Relaxed structures from a DFT study of these cases:
- a Ga vacancy with added H near the interface of amorphous HfO2 on amorphous InGa3Zn2O8
- a Ga vacancy near the interface of amorphous HfO2 on amorphous InGa3Zn2O8

They can include metastable forms and reference structures, such as a clean host or a free molecule. Learned potentials proposed many of the starting structures, and made any amorphous part.

A periodic cell (Ga29Hf40In10O160Zn20, charge -1), relaxed in r2SCAN:
259
Lattice="11 0 0 0 11 0 0 0 25.96" pbc="T T T"
Ga 0.85 4.839 0.19
O 0.615 1.326 0.374
Ga 1.797 9.331 0.54
O 4.493 5.728 0.72
O 4.271 10.976 0.661
O 0.565 7.985 0.777
O 10.242 5.807 0.947
O 3.439 8.444 0.906
Zn 4.744 1.879 0.988
In 9.716 2.425 1.088
O 7.65 9.964 1.322
Zn 7.249 0.851 1.721
O 1.808 5.486 1.684
O 7.154 5.845 1.682
Zn 7.062 7.952 1.786
In 9.747 9.815 1.822
O 1 10.336 1.906
Ga 1.375 1.273 2.129
O 6.195 2.597 2.138
Zn 5.7 4.559 2.097
Ga 4.478 9.759 2.097
O 3.131 2.011 2.177
Ga 0.471 6.746 2.266
O 9.027 7.775 2.291
O 0.562 3.017 2.392
O 9.308 0.851 2.468
O 8.846 3.686 2.539
Ga 8.864 5.564 2.504
In 3.436 6.759 2.459
Zn 2.609 3.826 2.704
O 5.213 8.063 2.842
O 5.729 0.043 3.01
O 1.66 7.831 3.158
O 4.22 4.896 3.367
O 3.29 10.134 3.458
Zn 7.533 2.821 3.647
O 10.548 5.765 3.555
Zn 4.004 0.977 3.708
Ga 1.437 9.636 3.722
Ga 0.153 4.049 3.909
O 10.297 9.615 3.942
O 1.142 0.729 4.037
O 8.098 6.036 4.215
In 10.058 0.769 4.505
In 9.053 7.904 4.466
Ga 6.722 10.636 4.488
O 1.889 4.285 4.557
O 7.097 8.868 4.642
Ga 5.45 7.868 4.697
O 7.991 0.974 4.928
O 3.458 6.918 4.851
O 10.217 2.946 5.042
O 6.546 3.553 5.075
Ga 3.455 5.069 5.162
O 3.639 1.884 5.298
Ga 7.197 5.178 5.523
O 1.599 9.343 5.601
O 5.862 6.413 5.7
O 5.899 0.187 6.033
In 1.873 1.071 6.03
Ga 2.776 8.063 6.111
Zn 5.02 2.859 6.157
O 4.597 8.691 6.325
O 9.688 7.813 6.402
O 10.766 0.222 6.5
Zn 10.987 9.181 6.746
Ga 7.484 1.088 6.796
Ga 10.431 3.346 6.829
O 4.048 4.503 6.82
O 7.918 5.185 7.226
Ga 4.769 10.342 7.177
O 0.987 2.472 7.324
O 10.514 5.048 7.404
Zn 5.659 7.208 7.402
O 3.056 10.963 7.44
O 6.282 2.289 7.552
O 9.051 2.251 7.559
O 2.1 7.473 7.698
Ga 9.12 6.581 7.753
O 8.332 10.706 7.795
Ga 9.977 0.551 8.198
O 7.4 7.624 8.228
Zn 0.849 5.99 8.336
In 7.631 3.632 8.607
O 0.382 9.903 8.678
O 5.811 10.348 8.682
Ga 4.145 4.642 8.754
O 4.59 6.649 8.889
O 10.417 7.192 8.924
Ga 7.486 9.373 8.854
Zn 1.743 2.577 9.003
Ga 2.208 10.305 8.95
O 3.713 2.828 9.128
Zn 5.43 1.589 9.182
Ga 2.909 7.392 9.43
O 5.889 4.509 9.547
O 2.392 5.459 9.529
O 3.526 9.177 9.573
O 1.977 0.736 10.027
O 9.914 1.013 10.021
Ga 10.765 8.628 10.007
O 7.182 2.068 10.053
In 6.428 6.522 10.135
O 8.441 5.808 10.177
O 8.966 9.267 10.163
O 8.541 4.352 10.462
O 6.503 8.74 10.506
O 1.452 7.89 10.616
Ga 4.942 9.887 10.637
O 1.121 3.08 10.745
O 4.861 0.722 10.78
Ga 8.345 1.036 11.003
Zn 0.471 0.5 11.159
In 3.304 1.996 11.216
Ga 1.8 4.795 11.264
Zn 7.063 3.462 11.519
O 3.479 4.052 11.659
Ga 7.962 9.043 11.7
O 0.108 5.289 11.763
O 5.215 6.625 11.828
O 0.112 9.628 11.851
In 10.277 3.305 12.025
O 7.671 10.8 12.22
O 4.683 9.405 12.391
O 8.372 2.217 12.465
Ga 4.644 5.085 12.531
Ga 1.216 8.088 12.497
O 10.975 1.361 12.835
O 2.239 6.43 12.882
O 2.873 0.952 12.959
O 6.123 4.076 12.982
O 7.745 7.92 13.062
Zn 5.783 7.994 13.139
O 1.355 3.701 13.485
O 10.729 7.482 13.496
Zn 10.425 10.433 13.459
Zn 3.571 10.239 13.618
O 9.737 4.262 13.85
Hf 0.343 5.543 13.827
Hf 7.437 0.903 14.11
Hf 1.579 1.912 14.129
O 2.192 8.724 14.065
O 4.303 5.295 14.389
Zn 9.033 7.512 14.487
O 5.76 2.063 14.744
Hf 3.217 6.993 14.711
O 8.937 10.723 14.692
O 5.019 7.974 14.92
Hf 5.72 4.059 15.054
O 0.534 10.797 15.052
O 8.508 2.185 15.342
O 6.182 10.657 15.271
O 1.709 5.75 15.388
O 3.084 2.468 15.528
O 3.359 10.611 15.531
O 7.306 5.114 15.6
O 10.086 6.016 15.642
O 0.472 2.14 15.839
Hf 9.141 4.175 15.795
O 8.007 8.04 16.035
Hf 9.953 0.868 16.11
Hf 4.611 1.036 16.129
Hf 1.617 9.5 16.14
Hf 6.186 8.9 16.413
O 2.777 7.757 16.611
O 0.044 8.16 16.717
O 10.96 4.136 17.032
O 5.41 3.952 17.052
Hf 0.681 6.236 17.06
Hf 1.851 3.013 17.163
O 5.511 7.197 17.535
O 10.091 10.409 17.508
O 5.958 1.213 17.636
O 8.434 4.274 17.718
Hf 9.153 8.511 17.709
Hf 6.835 5.613 17.816
O 9.525 1.843 17.897
O 3.505 1.895 17.916
O 4.957 9.72 17.949
O 7.495 9.685 17.93
O 2.143 10.184 17.883
O 2.183 4.852 18.019
Hf 3.714 8.09 18.444
O 1.051 1.854 18.618
O 8.251 6.86 18.623
Hf 5.281 2.845 18.824
Hf 10.062 3.658 18.883
O 10.757 5.781 18.897
O 1.672 7.54 18.986
Hf 6.398 10.932 19.228
Hf 10.051 0.429 19.269
Hf 2.659 0.534 19.334
O 6.071 4.773 19.443
O 10.137 8.457 19.532
O 3.851 6.462 19.677
O 6.919 2.1 19.812
Hf 1.778 5.643 19.913
O 4.623 0.941 20.012
O 3.244 9.433 20.097
O 8.347 10.817 20.137
O 8.844 4.541 20.241
O 0.764 10.804 20.181
O 0.709 3.94 20.345
O 4.172 3.448 20.439
Hf 9.464 6.512 20.421
O 9.834 2.103 20.473
Hf 0.969 8.786 20.507
O 6.129 9.747 20.951
O 2.349 1.624 21.161
Hf 4.735 5.323 21.19
Hf 7.633 3.258 21.284
O 0.401 6.811 21.259
O 8.044 7.686 21.296
Hf 0.542 2.322 21.532
O 2.651 5.603 21.744
Hf 8.097 9.626 21.814
Hf 4.354 9.047 21.869
O 10.253 9.488 21.929
Hf 4.204 2.012 22.007
O 6.636 4.894 21.987
O 5.293 7.183 22.017
O 2.268 8.446 22.16
O 9.142 5.712 22.444
O 6.223 2.139 22.502
O 4.205 10.962 22.525
O 4.229 3.973 22.906
Hf 7.241 6.668 22.931
O 8.696 2.818 22.951
O 0.459 3.489 23.136
Hf 1.612 6.762 23.075
O 0.411 0.937 23.229
O 7.221 8.689 23.499
O 8.657 10.762 23.5
Hf 10.647 10.154 23.743
Hf 9.629 4.401 23.888
O 0.279 8.193 23.948
O 3.153 1.711 24.032
O 4.274 8.918 24.015
Hf 7.093 2.188 24.402
O 3.089 6.36 24.397
O 0.301 5.787 24.519
O 5.782 5.954 24.452
Hf 3.903 10.855 24.56
O 6.049 0.298 24.678
Hf 1.249 2.179 24.662
O 8.482 6.507 24.71
Hf 4.126 4.475 24.795
O 1.902 10.271 24.94
O 8.013 3.904 25.078
Hf 7.477 9.958 25.157
O 5.405 2.991 25.399
Hf 4.626 7.445 25.355
Hf 10.168 7.352 25.401
O 10.655 3.487 25.526
O 2.313 3.818 25.474
O 9.588 9.405 25.524
Zn 7.168 5.463 25.794
O 8.189 1.253 25.879
O 6.289 8.366 25.954

A periodic cell (Ga29Hf40In10O160Zn20, net moment 1 μB), relaxed in r2SCAN:
259
Lattice="11 0 0 0 11 0 0 0 25.96" pbc="T T T"
O 6.311 8.368 -0.001
Ga 0.858 4.82 0.225
O 0.618 1.321 0.352
Ga 1.825 9.325 0.549
O 4.524 5.726 0.738
O 4.299 10.98 0.665
O 0.526 8.04 0.828
O 3.471 8.445 0.916
Zn 4.784 1.884 0.983
O 10.279 5.815 0.962
In 9.706 2.455 1.073
O 7.684 9.954 1.318
Zn 7.28 0.846 1.72
O 1.849 5.511 1.688
O 7.177 5.855 1.7
Zn 7.073 7.962 1.787
In 9.792 9.793 1.793
O 1.058 10.355 1.907
Ga 1.405 1.303 2.082
O 3.163 2.036 2.144
Zn 5.725 4.566 2.089
Ga 4.513 9.77 2.103
O 6.225 2.616 2.168
O 0.592 3.067 2.329
Ga 0.527 6.772 2.28
O 9.008 7.765 2.319
O 9.334 0.85 2.414
Ga 8.887 5.618 2.538
In 3.494 6.762 2.474
O 8.88 3.727 2.558
Zn 2.654 3.842 2.69
O 5.251 8.079 2.876
O 5.776 0.064 2.983
O 1.737 7.854 3.157
O 4.263 4.893 3.386
O 3.357 10.176 3.485
O 10.584 5.814 3.564
Zn 4.062 1.031 3.678
Zn 7.551 2.883 3.67
Ga 1.51 9.672 3.709
Ga 0.175 4.086 3.859
O 10.302 9.628 3.922
O 1.183 0.774 3.977
O 8.141 6.067 4.289
In 10.072 0.798 4.417
O 1.911 4.26 4.547
In 9.041 7.967 4.487
Ga 6.742 10.702 4.492
Ga 5.461 7.904 4.744
O 7.102 8.938 4.707
O 8.004 1.06 4.886
O 3.524 6.896 4.872
O 10.274 2.942 4.97
O 3.696 2.04 5.216
O 6.646 3.603 5.177
Ga 3.471 5.042 5.17
Ga 7.234 5.256 5.63
O 1.6 9.316 5.565
O 5.953 6.535 5.839
In 1.867 1.32 5.908
O 5.883 0.34 5.983
Ga 2.74 8.02 6.089
Zn 5.074 2.909 6.187
O 4.543 8.762 6.321
O 10.777 0.386 6.368
O 9.695 7.918 6.454
Ga 10.454 3.366 6.742
Zn 0.005 9.312 6.687
Ga 7.528 1.257 6.752
O 4.094 4.541 6.847
O 10.689 5.146 6.991
Ga 4.667 10.482 7.03
O 2.98 0.141 7.301
O 1.045 2.615 7.329
O 8.014 5.27 7.329
O 9.069 2.376 7.535
Zn 5.628 7.385 7.501
O 6.318 2.397 7.617
Ga 9.387 6.499 7.574
O 1.988 7.364 7.622
O 8.311 10.855 7.764
Ga 10.068 0.557 8.13
Zn 0.937 5.753 8.274
O 7.296 7.855 8.446
O 0.266 10.061 8.509
O 5.636 10.543 8.593
Ga 2.037 10.415 8.741
In 7.759 3.699 8.756
Ga 4.285 4.737 8.782
Ga 7.287 9.663 8.838
Zn 1.929 2.592 8.953
O 4.536 6.74 8.961
Zn 5.451 1.543 9.194
O 3.914 2.874 9.156
O 10.276 6.573 9.173
O 3.292 9.207 9.345
Ga 2.757 7.393 9.351
O 6.098 4.771 9.548
O 2.458 5.396 9.491
O 10.111 1.211 9.924
O 2.065 0.767 9.96
O 7.142 2.054 10.033
In 6.454 6.757 10.191
O 8.321 10.143 10.399
O 8.816 3.866 10.65
O 6.059 8.873 10.605
Ga 4.48 9.895 10.612
Ga 8.466 0.96 10.706
O 1.436 3.148 10.736
O 1.357 7.64 10.663
O 4.838 0.682 10.852
Ga 10.532 6.925 10.98
Zn 0.542 0.33 11.06
In 3.342 2.077 11.255
Ga 2.08 4.872 11.347
O 8.563 7.134 11.259
O 3.779 4.141 11.631
O 0.238 5.286 11.583
Zn 7.358 3.206 11.74
In 10.494 3.255 11.75
Ga 7.439 9.351 11.775
O 5.487 6.699 12.04
O 3.638 9.156 12.16
O 0.562 9.777 12.168
O 8.004 1.37 12.442
Ga 1.636 8.243 12.434
O 8.188 7.825 12.524
Ga 4.938 5.097 12.613
O 10.959 1.413 12.692
O 2.378 6.385 12.893
O 2.864 1.059 12.996
O 6.333 3.97 13.04
O 10.737 7.319 13.029
Zn 5.289 8.354 13.063
O 6.476 10.04 13.109
O 1.479 3.761 13.299
Zn 10.482 10.501 13.494
O 9.845 4.165 13.675
Zn 3.286 10.305 13.652
Hf 0.426 5.494 13.777
Hf 1.463 1.974 14.08
Hf 7.201 0.663 14.217
O 2.082 8.529 14.304
Zn 9.184 7.431 14.409
O 4.466 5.207 14.455
O 8.947 10.675 14.641
O 5.593 1.949 14.771
Hf 3.265 6.858 14.82
O 4.98 7.986 14.912
Hf 5.886 3.944 15.09
O 0.614 10.953 15.126
O 8.354 2.159 15.322
O 1.746 5.58 15.39
O 10.196 5.954 15.47
O 3.34 10.505 15.546
O 2.863 2.328 15.573
O 0.134 2.387 15.626
O 7.445 5.049 15.563
O 6.076 10.615 15.6
Hf 9.28 4.039 15.704
O 8.094 8.052 15.884
Hf 9.875 0.88 16.068
Hf 4.521 0.967 16.214
Hf 1.566 9.476 16.176
Hf 6.221 8.781 16.456
O 2.722 7.611 16.692
O 0.039 8.086 16.669
O 5.49 3.889 17.062
O 10.998 4.171 17.082
Hf 0.768 6.205 17.078
Hf 1.784 3.003 17.169
O 10.16 10.376 17.444
O 5.534 7.082 17.481
O 8.509 4.235 17.639
O 5.901 1.165 17.695
Hf 9.188 8.472 17.679
Hf 6.89 5.519 17.808
O 9.473 1.804 17.87
O 7.54 9.618 17.918
O 2.237 10.095 17.908
O 3.474 1.912 17.958
O 2.23 4.815 18.041
O 5.016 9.595 18.054
O 0.986 1.744 18.504
Hf 3.706 8.044 18.48
O 8.284 6.828 18.565
Hf 5.277 2.809 18.854
Hf 10.038 3.628 18.88
O 10.783 5.775 18.901
O 1.674 7.505 19.023
Hf 10.068 0.389 19.219
Hf 6.402 10.874 19.236
Hf 2.664 0.491 19.354
O 6.113 4.72 19.456
O 10.153 8.449 19.507
O 3.869 6.43 19.694
O 6.918 2.061 19.83
Hf 1.781 5.601 19.938
O 4.613 0.907 20.036
O 3.233 9.406 20.135
O 8.367 10.775 20.114
O 8.835 4.53 20.217
O 0.769 10.778 20.17
O 0.72 3.882 20.306
O 9.841 2.064 20.439
Hf 9.478 6.502 20.408
O 4.177 3.434 20.464
Hf 0.978 8.763 20.537
O 6.144 9.742 20.988
O 2.333 1.619 21.14
Hf 4.743 5.303 21.214
Hf 7.617 3.25 21.278
O 0.402 6.784 21.275
O 8.052 7.674 21.276
Hf 0.52 2.289 21.537
O 2.655 5.578 21.761
Hf 8.121 9.614 21.809
Hf 4.363 9.033 21.89
O 10.283 9.453 21.936
Hf 4.194 1.995 22.018
O 6.64 4.884 22.003
O 5.303 7.17 22.03
O 2.276 8.422 22.188
O 9.149 5.7 22.425
O 6.213 2.138 22.504
O 4.192 10.951 22.534
O 8.696 2.816 22.939
O 4.236 3.966 22.924
Hf 7.256 6.66 22.926
O 0.457 3.484 23.121
Hf 1.623 6.74 23.095
O 0.426 0.924 23.23
O 7.255 8.672 23.503
O 8.682 10.753 23.491
Hf 10.671 10.136 23.749
Hf 9.635 4.4 23.881
O 3.16 1.708 24.034
O 0.309 8.179 23.975
O 4.299 8.915 24.028
Hf 7.097 2.184 24.394
O 3.11 6.354 24.414
O 0.316 5.774 24.532
O 5.807 5.948 24.466
Hf 3.913 10.851 24.568
O 6.064 0.293 24.666
Hf 1.256 2.188 24.653
O 8.51 6.479 24.704
Hf 4.137 4.471 24.808
O 1.921 10.255 24.944
O 8.033 3.888 25.09
Hf 7.497 9.957 25.148
O 5.426 2.989 25.406
Hf 10.185 7.332 25.408
Hf 4.651 7.439 25.358
O 10.663 3.488 25.515
O 2.323 3.815 25.486
O 9.598 9.394 25.514
Zn 7.196 5.454 25.809
O 8.188 1.247 25.878

A periodic cell (Ga29Hf40In10O160Zn20, charge -2, net moment 1 μB), relaxed in r2SCAN:
259
Lattice="11 0 0 0 11 0 0 0 25.96" pbc="T T T"
Ga 0.849 4.823 0.207
O 0.625 1.325 0.363
Ga 1.809 9.32 0.538
O 4.502 5.72 0.721
O 4.269 10.97 0.656
O 0.565 7.984 0.779
O 10.255 5.798 0.945
O 3.452 8.437 0.914
Zn 4.754 1.87 0.992
In 9.706 2.453 1.095
O 7.649 9.958 1.317
Zn 7.262 0.854 1.722
O 1.83 5.501 1.677
O 7.155 5.856 1.697
Zn 7.054 7.955 1.792
In 9.757 9.809 1.789
O 1.007 10.334 1.885
Ga 1.375 1.295 2.115
O 6.195 2.598 2.143
Zn 5.716 4.553 2.096
Ga 4.494 9.765 2.102
O 3.14 2.02 2.169
Ga 0.485 6.748 2.266
O 9.017 7.763 2.288
O 9.315 0.845 2.422
O 0.563 3.055 2.356
O 8.802 3.701 2.534
Ga 8.859 5.578 2.539
In 3.456 6.767 2.479
Zn 2.641 3.841 2.675
O 5.227 8.069 2.871
O 5.73 0.054 2.995
O 1.672 7.839 3.159
O 4.254 4.912 3.368
O 10.552 5.769 3.545
O 3.304 10.145 3.452
Zn 3.992 0.996 3.721
Zn 7.512 2.836 3.68
Ga 1.452 9.658 3.698
Ga 0.19 4.071 3.922
O 10.28 9.622 3.906
O 1.157 0.732 3.988
O 8.103 6.06 4.271
In 10.048 0.761 4.449
O 1.939 4.27 4.511
In 9.028 7.958 4.454
Ga 6.706 10.679 4.494
Ga 5.452 7.881 4.741
O 7.091 8.912 4.667
O 7.966 1.044 4.87
O 10.23 2.88 4.933
O 3.475 6.913 4.855
O 6.511 3.584 5.107
Ga 3.484 5.06 5.166
O 3.638 1.879 5.33
Ga 7.17 5.201 5.581
O 1.587 9.367 5.569
O 5.883 6.472 5.807
O 5.879 0.279 6.01
In 1.834 1.077 6.018
Ga 2.733 8.062 6.087
Zn 5.003 2.862 6.241
O 4.539 8.746 6.298
O 10.736 0.345 6.423
O 9.785 7.85 6.366
Ga 10.471 3.25 6.714
O 10.845 5.042 6.654
Ga 7.52 1.191 6.76
O 4.037 4.523 6.843
Zn 0 9.301 6.764
Ga 4.694 10.43 7.096
O 8.097 5.121 7.19
O 1.073 2.558 7.314
Ga 9.513 6.299 7.295
O 2.984 10.974 7.435
Zn 5.547 7.314 7.499
O 6.334 2.346 7.615
O 9.087 2.316 7.555
O 1.993 7.407 7.625
O 8.311 10.779 7.689
Zn 1.081 5.63 8.014
Ga 9.984 0.497 8.289
O 7.255 7.801 8.261
O 0.283 10.064 8.568
O 5.657 10.459 8.646
In 7.77 3.62 8.747
Ga 4.25 4.731 8.817
O 10.389 6.241 8.875
Ga 7.344 9.559 8.852
Ga 2.064 10.334 8.938
Zn 1.836 2.609 8.998
O 4.47 6.694 8.958
O 3.865 2.861 9.128
Zn 5.469 1.53 9.207
Ga 2.686 7.351 9.417
O 6.1 4.742 9.454
O 2.372 5.383 9.492
O 3.273 9.137 9.655
O 1.993 0.79 10.019
O 9.967 1.26 10.061
O 7.125 2.013 10.149
In 6.664 6.698 10.098
O 8.564 10.061 10.205
O 8.744 4.109 10.57
Ga 10.368 6.761 10.605
O 1.115 7.644 10.609
O 6.334 8.821 10.555
Ga 4.76 9.826 10.671
O 4.818 0.67 10.807
O 1.275 3.148 10.759
O 8.636 7.317 10.895
Ga 8.28 0.784 10.981
Zn 0.432 0.408 11.092
In 3.328 2.051 11.206
Ga 1.913 4.84 11.384
O 3.67 4.14 11.54
O 0.052 5.325 11.627
Ga 7.945 8.976 11.643
Zn 7.316 3.395 11.666
In 10.269 3.172 11.785
O 5.528 6.605 11.866
O 0.35 9.794 12.107
O 4.344 9.273 12.384
O 7.423 10.735 12.406
O 8.438 1.969 12.506
Ga 4.875 5.076 12.474
Ga 1.171 8.168 12.463
O 0.129 1.458 12.834
O 2.204 6.467 12.804
O 3 1.092 13.03
O 6.212 3.952 13.036
Zn 5.71 8.092 13.133
O 1.525 3.903 13.281
O 10.614 7.421 13.315
O 7.623 8.241 13.298
Zn 10.496 10.584 13.55
Zn 3.426 10.276 13.645
O 9.834 4.152 13.762
Hf 0.291 5.553 13.786
Hf 1.658 2.137 14.041
Hf 7.444 0.817 14.128
O 2.103 8.653 14.165
O 4.32 5.286 14.291
Zn 9.006 7.585 14.466
Hf 3.198 6.955 14.682
O 5.781 2.009 14.787
O 8.986 10.718 14.771
O 4.964 7.962 14.941
Hf 5.634 3.992 15.071
O 0.535 10.774 15.2
O 1.677 5.703 15.329
O 6.148 10.604 15.335
O 8.577 2.19 15.357
O 3.174 2.579 15.529
O 10.089 5.995 15.55
O 7.256 5.05 15.563
O 3.324 10.606 15.556
Hf 9.102 4.166 15.711
O 0.56 2.182 15.75
Hf 10.012 0.9 16.135
Hf 4.633 0.983 16.142
O 8.007 7.952 16.099
Hf 1.611 9.443 16.162
Hf 6.189 8.845 16.418
O 2.743 7.642 16.632
O 0.018 8.114 16.73
O 10.955 4.117 17.006
Hf 0.683 6.193 17.026
O 5.411 3.947 17.084
Hf 1.88 2.995 17.151
O 5.499 7.164 17.544
O 10.073 10.402 17.542
O 5.974 1.192 17.654
O 8.454 4.285 17.668
Hf 9.152 8.499 17.734
Hf 6.836 5.592 17.808
O 9.539 1.839 17.923
O 3.515 1.852 17.907
O 7.486 9.656 17.946
O 2.203 10.061 17.933
O 2.182 4.841 17.999
O 4.961 9.693 17.958
Hf 3.696 8.079 18.439
O 1.069 1.777 18.565
O 8.242 6.841 18.655
Hf 5.29 2.821 18.83
Hf 10.055 3.657 18.852
O 10.761 5.774 18.88
O 1.672 7.529 19.021
Hf 6.403 10.901 19.23
Hf 10.06 0.415 19.286
Hf 2.67 0.491 19.326
O 6.087 4.754 19.45
O 10.137 8.434 19.556
O 3.847 6.436 19.673
O 6.929 2.087 19.821
Hf 1.781 5.631 19.903
O 4.628 0.922 20.017
O 3.265 9.408 20.131
O 8.351 10.8 20.147
O 8.842 4.525 20.221
O 0.776 10.781 20.187
O 0.724 3.909 20.303
O 4.173 3.431 20.435
Hf 9.463 6.496 20.413
O 9.841 2.096 20.485
Hf 0.972 8.766 20.523
O 6.138 9.731 20.969
O 2.352 1.607 21.15
Hf 4.737 5.306 21.181
Hf 7.643 3.249 21.283
O 0.4 6.781 21.267
O 8.055 7.674 21.311
Hf 0.551 2.32 21.525
O 2.65 5.579 21.739
Hf 8.104 9.613 21.823
Hf 4.364 9.03 21.878
O 10.263 9.479 21.939
Hf 4.206 1.994 22
O 6.636 4.878 21.991
O 5.296 7.163 22.018
O 2.269 8.423 22.177
O 9.135 5.682 22.435
O 6.223 2.126 22.5
O 4.205 10.949 22.528
O 4.231 3.958 22.905
Hf 7.24 6.651 22.93
O 8.691 2.807 22.962
O 0.459 3.489 23.125
Hf 1.612 6.737 23.073
O 0.413 0.931 23.227
O 7.222 8.675 23.507
O 8.664 10.748 23.506
Hf 10.659 10.143 23.749
Hf 9.625 4.394 23.892
O 3.151 1.701 24.029
O 0.281 8.175 23.951
O 4.277 8.908 24.025
Hf 7.091 2.182 24.401
O 3.097 6.347 24.394
O 0.304 5.773 24.521
O 5.79 5.941 24.457
Hf 3.901 10.846 24.559
O 6.048 0.288 24.672
Hf 1.249 2.178 24.655
O 8.491 6.487 24.705
Hf 4.129 4.465 24.792
O 1.901 10.251 24.931
O 8.011 3.897 25.089
Hf 7.476 9.952 25.157
O 5.405 2.98 25.398
Hf 10.174 7.334 25.402
Hf 4.629 7.431 25.36
O 10.654 3.478 25.518
O 2.315 3.813 25.476
O 9.59 9.392 25.523
Zn 7.177 5.461 25.809
O 8.186 1.248 25.872
O 6.291 8.355 25.956
